Relaxed structures from a DFT study of these cases:
- W on In's site with added H near the interface of amorphous HfO2 on amorphous In3GaZn2O8
- W on In's site near the interface of amorphous HfO2 on amorphous In3GaZn2O8

They can include metastable forms and reference structures, such as a clean host or a free molecule. Learned potentials proposed many of the starting structures, and made any amorphous part.

A periodic cell (Ga10Hf40In29O160WZn20, charge -1), relaxed in r2SCAN:
260
Lattice="11 0 0 0 11 0 0 0 26.6804" pbc="T T T"
O 4.348 5.734 0.304
In 1.754 9.258 0.288
O 5.086 0.004 0.519
O 3.513 8.253 0.719
Ga 0.816 4.091 0.756
O 10.479 5.379 0.868
In 9.614 1.829 0.968
Zn 5.086 1.882 1.098
O 0.474 7.726 1.101
O 6.99 5.296 1.427
Zn 6.926 7.403 1.426
O 8.879 7.349 1.541
O 7.431 9.661 1.465
In 9.633 9.393 1.822
O 0.555 2.609 1.89
O 0.718 10.172 1.912
O 1.945 5.034 2.007
In 4.868 9.506 1.988
In 1.84 0.946 2.085
In 3.697 6.483 2.115
In 8.888 5.273 2.316
Zn 7.242 0.374 2.365
O 3.558 2.155 2.391
Ga 0.778 6.464 2.438
O 9.243 0.401 2.511
Zn 5.979 4.109 2.541
O 6.396 2.233 2.564
O 9.111 3.198 2.741
O 5.42 7.598 2.758
O 3.148 10.405 2.967
Zn 3.029 3.775 3.313
O 2.171 7.325 3.325
O 4.597 5.007 3.498
O 5.817 10.659 3.587
O 10.54 5.871 3.657
Zn 4.329 0.894 3.78
In 1.589 9.233 3.801
O 10.312 9.058 3.904
Zn 7.792 2.38 3.985
In 10.958 3.416 3.956
O 0.706 1.279 4.214
O 7.901 5.62 4.21
In 9.996 0.091 4.578
In 5.813 6.588 4.685
In 9.291 7.361 4.711
O 1.858 3.79 4.856
O 7.33 8.085 4.934
O 8.054 0.664 5.015
O 3.572 1.386 5.428
In 6.688 9.933 5.398
O 7.092 3.072 5.668
O 9.802 3.695 5.658
Ga 8.103 4.656 5.836
O 3.915 6.885 5.777
O 1.924 9.15 5.873
In 1.596 1.471 6.152
In 2.635 5.241 6.155
O 6.365 5.487 6.37
O 4.79 9.705 6.447
O 10.799 0.125 6.584
O 10.004 8.003 6.567
Ga 3.448 8.428 6.634
Zn 5.51 3.568 6.731
Ga 4.263 0.444 6.852
In 7.635 1.438 7.032
Zn 0.381 9.268 7.021
O 7.476 10.363 7.304
O 5.566 1.568 7.442
O 3.821 4.111 7.39
O 8.844 5.407 7.439
O 1.006 5.594 7.373
In 10.56 4.044 7.676
O 2.703 0.424 7.815
O 0.881 2.388 7.935
Ga 9.254 7.134 7.943
O 9.122 2.337 8.117
Zn 6.697 5.998 8.19
O 3.016 8.126 8.502
In 10.425 0.685 8.602
O 6.475 3.986 8.678
Zn 1.517 6.692 8.849
O 7.681 7.62 8.761
O 0.508 9.693 9.016
In 6.957 9.624 9.143
Zn 2.169 2.134 9.339
In 4.493 4.44 9.369
O 10.51 7.096 9.371
In 2.655 10.046 9.427
Zn 5.409 1.366 9.453
O 4.844 10.477 9.682
O 7.267 1.264 9.772
In 8.082 3.351 9.786
O 10.062 4.293 9.813
O 5.602 6.239 9.837
O 8.953 10.077 9.847
O 4.005 2.532 9.932
O 2.896 5.699 9.94
Ga 10.273 8.842 10.254
In 4.086 7.427 10.483
O 10.447 1.178 10.603
O 2.296 0.604 10.709
Ga 9.815 5.924 10.818
O 6.137 8.819 10.994
O 1.587 3.082 11.117
O 1.371 7.173 11.202
In 8.508 0.633 11.328
O 8.059 5.268 11.252
In 7.054 7.031 11.413
O 9.208 7.748 11.473
O 3.239 9.033 11.518
Ga 4.939 10.154 11.637
In 2.026 5.002 11.738
O 8.525 2.724 11.826
In 10.625 3.006 11.778
Zn 0.843 0.397 11.932
O 0.373 9.473 11.926
In 3.426 2.036 11.984
O 3.879 4.094 12.185
O 10.86 5.196 12.194
O 5.189 0.93 12.29
O 5.095 6.771 12.523
W 1.427 8.152 12.699
O 7.538 10.646 12.804
Zn 8.005 4.202 12.966
O 10.638 1.26 13.219
Ga 4.88 5.103 13.263
O 2.234 6.324 13.436
In 9.038 8.878 13.397
O 2.394 0.93 13.509
O 5.037 9.82 13.623
O 0.026 7.525 13.7
O 6.316 4.105 13.797
O 7.527 7.4 13.762
O 1.008 3.676 13.913
Zn 5.699 8.017 13.97
Hf 6.229 0.427 14.166
O 2.461 8.645 14.213
Hf 0.151 5.446 14.313
Zn 3.263 10.43 14.348
O 9.253 4.561 14.382
Zn 9.724 0.044 14.617
Hf 0.942 1.854 14.787
O 4.29 5.274 15.043
O 5.098 1.95 15.132
O 7.99 0.521 15.296
Hf 3.081 6.887 15.319
Zn 8.219 6.686 15.444
O 0.489 10.794 15.462
O 4.825 7.933 15.7
O 10.286 2.296 15.793
Hf 5.744 3.891 15.79
O 1.56 5.633 15.889
O 10.054 6.042 16.094
O 5.756 10.73 16.122
O 2.357 2.246 16.22
O 6.905 5.481 16.334
O 3.052 10.599 16.296
O 7.439 2.861 16.395
Hf 9.24 3.872 16.364
Hf 4.246 1.159 16.845
Hf 1.278 9.72 16.902
O 2.233 7.825 17.003
O 7.629 7.983 16.96
Hf 7.794 0.971 17.247
Hf 5.776 8.947 17.169
O 4.491 3.437 17.328
O 10.716 8.296 17.445
O 0.102 4.134 17.549
Hf 0.575 6.389 17.562
O 9.491 10.742 17.653
Hf 2.024 3.346 17.845
O 8.674 4.754 18.128
O 5.91 1.313 18.258
O 9.147 2.118 18.323
Hf 7.096 6.045 18.294
Hf 8.982 8.863 18.354
O 5.315 7.443 18.463
O 4.491 9.954 18.534
O 7.2 10.081 18.476
O 1.256 10.707 18.606
O 3.311 1.885 18.68
O 2.158 5.204 18.694
O 0.843 2.205 19.103
O 5.993 4.791 19.22
Hf 10.415 0.643 19.288
Hf 5.195 3.02 19.421
Hf 10.055 3.739 19.402
O 10.705 5.954 19.463
O 8.325 7.234 19.466
Hf 3.763 8.244 19.583
O 1.633 7.831 19.781
O 9.99 9.539 20.012
Hf 5.922 10.821 20.01
Hf 2.462 0.759 20.161
O 6.793 2.407 20.472
O 8.659 4.567 20.643
Hf 1.558 5.845 20.598
O 4.495 1.086 20.735
O 9.779 2.038 20.74
O 3.706 6.551 20.654
O 2.737 9.833 20.84
O 0.443 4.078 21.032
O 5.096 9.107 20.953
O 0.586 0.269 21.053
O 4.315 3.731 21.136
Hf 9.316 6.38 21.119
Hf 0.717 9.14 21.206
O 7.349 10.675 21.35
O 2.276 2.02 21.754
O 0.128 7.047 21.834
Hf 7.527 3.468 21.94
Hf 0.276 2.232 22.127
O 8.055 7.637 22.067
Hf 4.429 5.527 22.258
O 6.447 5.199 22.367
O 2.271 5.674 22.501
Hf 8.236 9.551 22.648
Hf 4.157 2.201 22.67
Hf 3.902 9.208 22.683
O 1.975 8.606 22.847
O 10.247 9.419 22.799
O 8.914 5.388 23.027
O 4.186 0.109 23.148
O 6.211 2.379 23.217
O 8.932 2.641 23.259
O 4.814 7.409 23.266
O 4.042 4.08 23.626
O 0.595 0.723 23.741
O 0.453 3.313 23.836
Hf 7.307 6.594 23.791
Hf 1.369 6.883 23.816
O 7.313 8.661 24.241
O 8.637 10.944 24.225
O 3.233 1.905 24.595
Hf 9.722 4.256 24.566
Hf 7.541 1.719 24.665
Hf 10.522 10.264 24.71
O 6.148 0.208 24.911
O 10.965 5.932 24.897
O 3.792 9.239 24.869
O 5.789 5.813 24.975
O 2.831 6.32 25.017
O 0.607 8.522 25.244
Hf 4.137 0.176 25.302
Hf 1.168 1.907 25.302
O 8.463 6.239 25.444
O 8.018 3.539 25.453
Hf 3.847 4.296 25.601
Hf 4.516 7.386 25.596
Hf 7.297 9.911 26.078
O 10.849 0.562 26.219
O 10.575 3.112 26.18
O 9.3 9.16 26.201
O 5.29 3.128 26.333
O 2.144 3.549 26.284
Zn 6.73 4.677 26.314
Hf 10.066 7.135 26.355
O 2.388 0.326 26.5
O 6.09 8.277 26.525
O 7.947 0.977 26.607

A periodic cell (Ga10Hf40In29O160WZn20, charge +1, net moment 2 μB), relaxed in r2SCAN:
260
Lattice="11 0 0 0 11 0 0 0 26.6804" pbc="T T T"
O 4.347 5.726 0.325
In 1.736 9.243 0.291
O 5.085 10.99 0.529
O 3.489 8.244 0.735
Ga 0.82 4.073 0.761
O 10.498 5.38 0.908
In 9.618 1.814 0.967
Zn 5.081 1.865 1.085
O 0.435 7.746 1.131
O 6.986 5.284 1.44
Zn 6.914 7.386 1.434
O 7.428 9.64 1.486
O 8.864 7.331 1.577
In 9.628 9.375 1.822
O 0.567 2.595 1.915
O 0.712 10.17 1.937
In 1.858 0.928 2.035
O 1.937 5.024 2.012
In 4.86 9.488 1.98
In 3.669 6.479 2.117
Zn 7.23 0.379 2.321
In 8.879 5.253 2.327
O 3.559 2.139 2.393
Ga 0.747 6.442 2.432
O 9.24 0.386 2.508
Zn 5.942 4.094 2.505
O 6.39 2.23 2.555
O 9.115 3.181 2.749
O 5.397 7.587 2.773
O 3.138 10.39 2.971
Zn 3.013 3.763 3.287
O 2.14 7.303 3.332
O 4.582 4.993 3.493
O 5.802 10.661 3.573
O 10.523 5.866 3.678
Zn 4.302 0.877 3.783
In 1.578 9.216 3.783
O 10.297 9.047 3.921
Zn 7.77 2.376 3.97
In 10.959 3.382 3.957
O 0.683 1.258 4.248
O 7.894 5.602 4.224
In 9.974 0.078 4.559
In 5.786 6.558 4.663
In 9.268 7.342 4.705
O 1.851 3.784 4.831
O 7.305 8.05 4.945
O 8.035 0.646 4.978
O 3.536 1.347 5.439
In 6.655 9.905 5.355
O 9.774 3.637 5.644
O 7.055 3.048 5.667
Ga 8.078 4.619 5.829
O 3.886 6.854 5.773
O 1.893 9.138 5.861
In 2.62 5.206 6.145
In 1.57 1.373 6.178
O 6.316 5.441 6.339
O 4.764 9.661 6.43
O 10.761 0.054 6.574
O 9.937 7.961 6.587
Ga 3.409 8.391 6.633
Ga 4.252 0.399 6.842
Zn 5.476 3.54 6.785
In 7.63 1.407 6.974
Zn 0.352 9.196 7.022
O 7.481 10.33 7.24
O 0.974 5.523 7.346
O 5.561 1.534 7.413
O 3.785 4.121 7.442
O 8.799 5.337 7.445
In 10.538 3.978 7.651
O 2.714 0.374 7.841
O 0.852 2.314 7.941
Ga 9.189 7.062 7.948
O 9.082 2.307 8.106
Zn 6.529 5.996 8.127
O 2.934 8.054 8.48
In 10.368 0.609 8.577
O 6.367 4.026 8.752
Zn 1.443 6.621 8.831
O 7.599 7.547 8.797
O 0.547 9.665 9.01
In 6.99 9.662 9.101
O 10.487 7.038 9.325
Zn 5.396 1.304 9.402
Zn 2.122 2.047 9.372
In 2.7 9.983 9.441
In 4.361 4.42 9.451
O 4.919 10.374 9.633
O 7.255 1.187 9.719
O 5.363 6.354 9.719
O 9.015 10.052 9.749
In 8.02 3.335 9.754
O 10.037 4.241 9.8
O 3.992 2.448 9.908
O 2.68 5.619 10.09
Ga 10.341 8.811 10.231
O 10.43 1.155 10.557
In 3.795 7.325 10.606
O 2.312 0.523 10.748
Ga 9.791 5.882 10.783
In 6.972 7.037 11.03
O 1.354 7.591 11.111
O 1.617 2.987 11.156
O 8.001 5.265 11.195
O 6.575 9.062 11.162
In 8.487 0.594 11.267
O 9.162 7.673 11.337
O 3.411 9.1 11.53
In 10.597 2.998 11.644
Ga 5.07 10.098 11.611
O 8.486 2.696 11.779
Zn 0.792 0.342 11.877
In 3.555 1.951 11.955
In 2.022 4.834 11.97
O 4 4.082 12.101
O 10.946 9.558 12.087
O 10.862 5.226 12.169
O 5.402 0.877 12.256
O 5.23 6.794 12.46
W 1.304 8.22 12.786
Zn 8.044 4.214 12.928
In 9.05 8.812 13.097
O 8.071 10.689 13.059
O 10.767 1.413 13.166
Ga 4.964 5.126 13.218
O 2.193 6.451 13.383
O 2.572 0.985 13.554
O 5.166 9.822 13.632
O 6.375 4.135 13.794
O 10.805 7.577 13.77
O 1.175 3.817 13.902
O 7.676 7.617 14.008
Zn 5.798 7.997 13.963
Hf 6.3 0.418 14.242
Hf 0.088 5.511 14.335
O 2.353 8.719 14.307
Zn 3.363 10.397 14.344
O 9.284 4.531 14.373
Zn 9.725 0.643 14.718
Hf 1.129 1.96 14.701
O 4.283 5.305 14.963
O 5.168 1.938 15.103
Hf 3.082 6.942 15.319
O 8.002 0.434 15.433
O 0.426 10.827 15.359
Zn 8.264 6.736 15.583
O 10.388 2.346 15.701
O 4.834 7.956 15.667
Hf 5.778 3.918 15.776
O 1.521 5.739 15.869
O 10.033 6.01 16.143
O 5.719 10.728 16.124
O 2.411 2.329 16.228
O 3.02 10.673 16.273
O 7.468 2.849 16.367
Hf 9.264 3.87 16.394
O 6.893 5.496 16.363
Hf 4.262 1.191 16.845
Hf 1.254 9.771 16.82
O 2.271 7.876 17.041
O 7.614 7.982 17.04
Hf 5.765 8.941 17.187
O 4.569 3.43 17.321
Hf 7.78 0.985 17.353
O 10.704 8.31 17.421
O 0.113 4.134 17.558
Hf 0.601 6.433 17.606
O 9.476 10.748 17.702
Hf 2.013 3.357 17.887
O 8.655 4.741 18.145
O 5.902 1.307 18.279
O 9.195 2.147 18.28
Hf 7.079 6.045 18.339
O 5.275 7.424 18.444
Hf 8.984 8.865 18.388
O 4.474 9.944 18.529
O 7.187 10.085 18.499
O 1.245 10.729 18.55
O 3.322 1.897 18.679
O 2.164 5.22 18.699
O 0.858 2.209 19.131
Hf 10.438 0.638 19.295
O 5.977 4.811 19.286
Hf 5.203 3.022 19.44
Hf 10.054 3.75 19.425
O 10.692 5.94 19.477
O 8.318 7.23 19.502
Hf 3.704 8.227 19.545
O 1.581 7.807 19.761
O 9.995 9.531 20.033
Hf 5.893 10.776 20.038
Hf 2.468 0.748 20.151
O 6.805 2.415 20.476
Hf 1.544 5.838 20.627
O 4.492 1.077 20.74
O 9.782 2.031 20.733
O 8.659 4.562 20.668
O 3.669 6.565 20.673
O 2.715 9.807 20.817
O 5.068 9.076 20.938
O 0.594 0.255 21.048
O 0.447 4.07 21.048
O 4.3 3.717 21.147
Hf 9.304 6.378 21.147
Hf 0.705 9.125 21.221
O 7.322 10.656 21.377
O 2.275 1.999 21.755
O 0.121 7.033 21.854
Hf 7.515 3.468 21.961
Hf 0.279 2.214 22.128
O 8.04 7.63 22.097
Hf 4.416 5.511 22.259
O 6.434 5.192 22.387
O 2.262 5.661 22.526
Hf 4.15 2.183 22.678
Hf 3.894 9.18 22.674
Hf 8.216 9.543 22.677
O 10.231 9.413 22.814
O 1.966 8.591 22.854
O 4.186 0.081 23.146
O 8.897 5.38 23.054
O 6.204 2.367 23.23
O 8.921 2.631 23.272
O 4.808 7.393 23.282
O 4.035 4.066 23.638
O 0.587 0.707 23.746
O 0.447 3.294 23.845
Hf 7.288 6.584 23.809
Hf 1.361 6.872 23.837
O 7.294 8.65 24.273
O 8.624 10.934 24.255
O 3.221 1.874 24.596
Hf 9.717 4.237 24.57
Hf 7.529 1.711 24.68
Hf 10.513 10.255 24.718
O 6.138 0.198 24.928
O 10.951 5.919 24.916
O 3.772 9.22 24.876
O 5.775 5.801 24.995
O 2.817 6.308 25.046
Hf 4.132 0.15 25.299
Hf 1.168 1.9 25.298
O 0.595 8.51 25.258
O 8.028 3.518 25.481
O 8.441 6.23 25.477
Hf 3.849 4.294 25.612
Hf 4.503 7.376 25.604
Hf 7.285 9.897 26.094
O 10.852 0.556 26.232
O 10.582 3.111 26.203
O 9.293 9.149 26.225
O 5.295 3.125 26.343
O 2.155 3.523 26.301
Zn 6.74 4.675 26.318
Hf 10.048 7.121 26.366
O 2.389 0.309 26.527
O 7.93 0.963 26.641
O 6.06 8.278 26.562

A periodic cell (Ga10Hf40In29O160WZn20, charge +1), relaxed in r2SCAN:
260
Lattice="11 0 0 0 11 0 0 0 26.6804" pbc="T T T"
O 4.37 5.752 0.325
In 1.757 9.263 0.281
O 5.092 0.03 0.554
O 3.508 8.268 0.746
Ga 0.842 4.095 0.764
O 10.533 5.413 0.926
In 9.639 1.838 0.972
Zn 5.102 1.906 1.097
O 0.449 7.784 1.139
O 7.012 5.311 1.443
Zn 6.938 7.415 1.438
O 7.451 9.662 1.485
O 8.887 7.36 1.592
In 9.646 9.411 1.821
O 0.596 2.62 1.928
O 0.734 10.204 1.935
In 1.893 0.953 2.016
O 1.967 5.048 2.012
In 4.886 9.511 1.985
In 3.697 6.505 2.12
Zn 7.239 0.415 2.284
In 8.904 5.28 2.331
O 3.585 2.164 2.406
Ga 0.769 6.464 2.423
O 9.25 0.419 2.528
Zn 5.974 4.128 2.518
O 6.422 2.267 2.566
O 9.142 3.209 2.762
O 5.42 7.611 2.786
O 3.16 10.415 2.973
Zn 3.042 3.792 3.29
O 2.159 7.327 3.328
O 4.612 5.022 3.504
O 5.836 10.693 3.575
O 10.547 5.906 3.678
Zn 4.324 0.889 3.795
In 1.591 9.24 3.758
O 10.318 9.094 3.918
Zn 7.801 2.379 3.987
In 10.988 3.407 3.959
O 7.925 5.642 4.224
O 0.698 1.282 4.256
In 9.988 0.114 4.58
In 5.825 6.6 4.685
In 9.297 7.376 4.692
O 1.873 3.834 4.821
O 7.345 8.109 4.916
O 8.061 0.675 5.032
O 3.561 1.384 5.439
In 6.689 9.953 5.374
O 9.82 3.675 5.643
O 7.113 3.075 5.673
Ga 8.12 4.655 5.829
O 3.905 6.899 5.758
O 1.909 9.185 5.827
In 2.651 5.242 6.148
In 1.595 1.391 6.176
O 6.372 5.498 6.356
O 4.782 9.709 6.391
O 10.023 7.988 6.543
O 10.773 0.101 6.589
Ga 3.428 8.449 6.597
Zn 5.529 3.574 6.729
Ga 4.273 0.44 6.858
Zn 0.388 9.255 7.019
In 7.634 1.439 7.059
O 7.452 10.363 7.285
O 5.567 1.575 7.428
O 3.843 4.128 7.375
O 8.869 5.404 7.404
O 1.017 5.584 7.351
In 10.575 4.032 7.663
O 2.703 0.366 7.795
O 0.895 2.368 7.914
Ga 9.27 7.125 7.923
O 9.147 2.329 8.101
Zn 6.699 5.998 8.184
O 2.987 8.128 8.442
In 10.423 0.669 8.615
O 6.493 3.992 8.663
O 7.689 7.62 8.703
Zn 1.515 6.686 8.834
O 0.511 9.693 8.998
In 6.965 9.604 9.127
O 10.523 7.105 9.349
Zn 2.146 2.138 9.354
In 4.505 4.43 9.369
In 2.673 10.027 9.435
Zn 5.423 1.366 9.462
O 4.889 10.468 9.627
O 7.289 1.286 9.741
In 8.106 3.363 9.781
O 10.063 4.315 9.773
O 5.598 6.243 9.823
O 8.963 10.088 9.807
O 4.001 2.522 9.904
O 2.893 5.687 9.906
Ga 10.271 8.843 10.242
In 4.072 7.396 10.5
O 10.456 1.18 10.603
O 2.291 0.603 10.685
Ga 9.807 5.921 10.802
O 6.175 8.817 10.981
O 1.578 3.077 11.1
O 8.051 5.263 11.236
O 1.416 7.182 11.188
In 8.513 0.642 11.318
In 7.042 7.017 11.446
O 9.201 7.743 11.443
O 3.281 9.059 11.435
Ga 4.965 10.143 11.611
In 2.015 4.997 11.711
O 8.543 2.729 11.812
In 10.642 2.988 11.847
Zn 0.853 0.376 11.933
O 0.364 9.454 11.904
In 3.425 2.027 11.975
O 3.877 4.095 12.145
O 10.857 5.195 12.171
O 5.191 0.921 12.252
O 5.064 6.766 12.513
W 1.379 8.12 12.716
O 7.539 10.656 12.788
Zn 7.994 4.192 12.96
O 10.623 1.218 13.217
Ga 4.864 5.088 13.254
O 2.188 6.297 13.437
In 8.996 8.884 13.382
O 2.384 0.911 13.488
O 5.033 9.815 13.601
O 7.499 7.388 13.744
O 10.977 7.502 13.688
O 6.303 4.097 13.782
O 0.966 3.627 13.866
Zn 5.67 8.009 13.978
Hf 6.216 0.422 14.168
O 2.461 8.632 14.16
Hf 0.14 5.409 14.308
Zn 3.263 10.42 14.348
O 9.252 4.525 14.37
Zn 9.701 0.047 14.629
Hf 0.934 1.816 14.799
O 4.275 5.258 15.028
O 5.083 1.939 15.116
O 7.968 0.489 15.305
Hf 3.059 6.862 15.311
Zn 8.201 6.691 15.447
O 0.469 10.767 15.452
O 4.793 7.922 15.7
O 10.279 2.282 15.791
Hf 5.737 3.88 15.785
O 1.546 5.587 15.882
O 10.038 6.026 16.076
O 5.718 10.713 16.107
O 2.346 2.243 16.213
O 6.9 5.467 16.33
O 3.021 10.591 16.291
O 7.428 2.844 16.386
Hf 9.224 3.859 16.368
Hf 4.229 1.148 16.841
Hf 1.248 9.708 16.915
O 2.182 7.809 16.96
O 7.613 7.977 16.961
Hf 5.758 8.94 17.171
Hf 7.787 0.964 17.259
O 4.489 3.426 17.32
O 10.69 8.28 17.454
O 0.083 4.127 17.551
Hf 0.55 6.372 17.551
O 9.488 10.736 17.662
Hf 2.007 3.344 17.843
O 8.664 4.749 18.134
O 5.898 1.306 18.252
O 9.136 2.116 18.327
Hf 7.082 6.037 18.295
Hf 8.966 8.858 18.367
O 5.302 7.435 18.465
O 4.481 9.949 18.541
O 7.188 10.081 18.473
O 1.245 10.701 18.618
O 3.299 1.884 18.678
O 2.144 5.198 18.693
O 0.83 2.205 19.11
O 5.992 4.776 19.229
Hf 10.406 0.64 19.298
Hf 5.183 3.01 19.415
Hf 10.045 3.739 19.41
O 10.7 5.956 19.469
O 8.307 7.227 19.474
Hf 3.772 8.245 19.607
O 1.643 7.836 19.791
O 9.985 9.53 20.024
Hf 5.922 10.828 20.018
Hf 2.454 0.757 20.164
O 6.78 2.373 20.471
Hf 1.557 5.848 20.599
O 4.484 1.083 20.739
O 9.765 2.042 20.75
O 8.658 4.569 20.668
O 3.707 6.538 20.661
O 2.733 9.838 20.863
O 0.441 4.077 21.042
O 5.094 9.109 20.97
O 0.577 0.275 21.063
Hf 9.312 6.389 21.121
O 4.33 3.724 21.151
Hf 0.715 9.139 21.213
O 7.348 10.673 21.36
O 2.275 2.021 21.763
O 0.128 7.051 21.842
Hf 7.513 3.446 21.928
Hf 0.275 2.238 22.12
O 8.047 7.646 22.08
Hf 4.435 5.52 22.261
O 6.456 5.194 22.385
O 2.272 5.671 22.511
Hf 4.154 2.198 22.674
Hf 3.896 9.215 22.693
Hf 8.228 9.556 22.665
O 10.238 9.428 22.819
O 1.97 8.607 22.867
O 8.933 5.42 23.056
O 4.206 0.11 23.168
O 6.212 2.376 23.239
O 8.918 2.654 23.274
O 4.804 7.415 23.288
O 4.044 4.079 23.642
O 0.601 0.723 23.753
Hf 7.317 6.594 23.796
Hf 1.373 6.877 23.818
O 0.447 3.311 23.852
O 7.315 8.66 24.271
O 8.63 10.95 24.263
O 3.228 1.896 24.608
Hf 9.723 4.264 24.567
Hf 7.539 1.736 24.685
Hf 10.526 10.276 24.712
O 6.153 0.217 24.948
O 10.973 5.937 24.928
O 3.777 9.25 24.896
O 5.796 5.826 24.989
O 2.833 6.326 25.044
Hf 4.149 0.182 25.313
Hf 1.175 1.927 25.294
O 0.605 8.529 25.264
O 8.046 3.537 25.496
O 8.462 6.247 25.485
Hf 3.863 4.317 25.613
Hf 4.52 7.397 25.596
Hf 7.309 9.91 26.086
O 10.862 0.583 26.235
O 10.598 3.144 26.219
O 9.313 9.17 26.233
O 5.313 3.153 26.349
O 2.175 3.541 26.308
Zn 6.758 4.706 26.317
Hf 10.072 7.144 26.366
O 2.402 0.333 26.542
O 6.072 8.306 26.569
O 7.945 0.984 26.66
